Relaxed point defects in In2N5Li9 (P-1)

Each is one defect in a periodic cell, named by the atoms that it adds and removes. Nearby atoms may have rearranged, and its site needn't be the most stable one. Unless it was free, the lattice is the bulk crystal's, which may come from another functional.

One In vacancy (In15Li72N40, net moment 1.3 μB), relaxed in r2SCAN:
127
Lattice="-5.0587 6.7014 5.8901 9.2993 5.1911 -5.8827 -14.4716 11.8895 0.012" pbc="T T T"
Li 5.367 7.208 -5.081
Li -1.921 13.149 -5.012
N 2.771 10.269 -4.549
N -4.487 16.213 -4.532
N 6.663 5.598 -4.44
N 3.371 6.873 -4.362
N -0.553 11.578 -4.41
N -3.886 12.754 -4.318
Li 4.025 8.69 -3.867
Li -3.22 14.675 -3.778
Li -2.589 11.296 -3.655
Li -6.52 15.862 -3.718
Li 0.707 9.968 -3.624
Li 4.757 5.611 -3.511
Li 0.134 13.677 -3.534
Li 1.646 6.805 -3.314
Li -5.597 12.805 -3.251
Li 3.757 3.4 -2.515
Li 5.919 8.943 -2.463
Li -3.476 9.34 -2.534
Li 2.71 10.145 -2.516
Li -1.274 14.983 -2.506
Li -4.566 16.135 -2.511
Li -7.778 17.881 -2.388
Li 0.209 8.156 -2.232
Li -0.803 12.058 -2.236
Li -7.089 14.072 -2.224
Li 3.678 7.167 -2.103
Li -3.448 13.078 -2.111
Li -8.446 15.783 -2.086
Li -1.175 9.916 -1.932
N -3.108 14.96 -1.571
N 2.032 3.131 -1.523
N -5.215 9.03 -1.545
N 4.126 8.971 -1.516
N 0.812 10.126 -1.549
N -2.57 11.273 -1.462
N 0.177 13.787 -1.491
N -6.506 16.184 -1.474
N -9.673 17.275 -1.465
N -7.056 19.703 -1.489
N -1.772 8.003 -1.346
N -9.012 13.991 -1.29
N 1.404 6.794 -1.246
N -5.893 12.78 -1.21
Li -3.757 7.469 -1.014
In 4.835 10.875 -0.956
In -4.696 10.992 -0.951
In -2.389 16.848 -0.963
In 2.703 5.066 -0.882
Li -10.975 13.513 -0.911
Li 2.199 8.818 -0.763
Li -7.086 8.882 -0.766
In 1.403 12.077 -0.849
Li -5 14.768 -0.763
In -5.708 18.121 -0.825
Li 0.183 3.035 -0.732
In -0.738 6.143 -0.73
In -8.029 12.083 -0.713
Li -1.618 13.871 -0.556
Li -8.951 19.454 -0.601
Li -2.621 9.391 -0.256
Li -0.288 9.032 -0.174
Li -7.445 14.888 -0.151
Li -9.678 15.585 -0.192
Li -8.092 17.151 -0.211
Li -1.812 3.302 0.073
Li -9.079 9.253 0.083
Li -5.194 8.869 0.675
Li -12.407 14.905 0.732
In -2.221 11.641 0.776
Li -3.155 14.997 0.848
Li -10.406 20.856 0.763
In -4.342 5.691 0.896
In -11.598 11.657 0.925
In -7.704 6.885 1.033
Li -1.877 7.845 1.026
In -14.993 12.827 0.982
Li -9.146 13.827 1.001
Li 0.844 10.379 1.115
In -5.659 12.888 1.087
Li -6.246 16.311 1.109
Li -9.9 17.695 1.104
In -12.886 18.826 1.096
N -4.41 11.079 1.326
N -3.226 3.898 1.394
N -1.199 9.827 1.422
N -10.461 9.859 1.394
N -8.359 15.982 1.385
N -11.749 16.974 1.371
N -0.535 6.43 1.542
N -7.224 8.892 1.519
N -7.775 12.4 1.535
N -14.504 14.833 1.507
Li -1.383 4.674 1.585
N -3.834 7.653 1.619
Li -8.533 10.575 1.616
N -5.016 14.81 1.645
N -11.068 13.614 1.662
N -12.269 20.756 1.667
Li -13.65 16.556 2.029
Li -6.307 10.572 2.114
Li -3.198 9.474 2.212
Li -10.429 15.515 2.171
Li -16.394 14.483 2.342
Li -7.077 14.518 2.507
Li -14.403 20.378 2.512
Li -5.59 7.68 2.625
Li -9.726 12.434 2.606
Li -12.88 13.654 2.608
Li -2.552 6.518 2.651
Li -11.823 16.925 3.343
Li -4.457 11.064 3.382
Li -7.711 12.186 3.551
Li -14.462 15.135 3.64
Li -15.01 18.074 3.587
Li -7.188 9.109 3.665
Li -10.932 13.953 3.867
Li -3.695 8.028 4.01
N -6.333 10.929 4.283
N -13.601 16.87 4.308
N -9.633 12.31 4.537
N -5.742 7.509 4.608
N -12.919 13.505 4.624
N -16.89 18.283 4.583
Li -8.758 10.537 4.979
Li -16.084 16.452 5.054
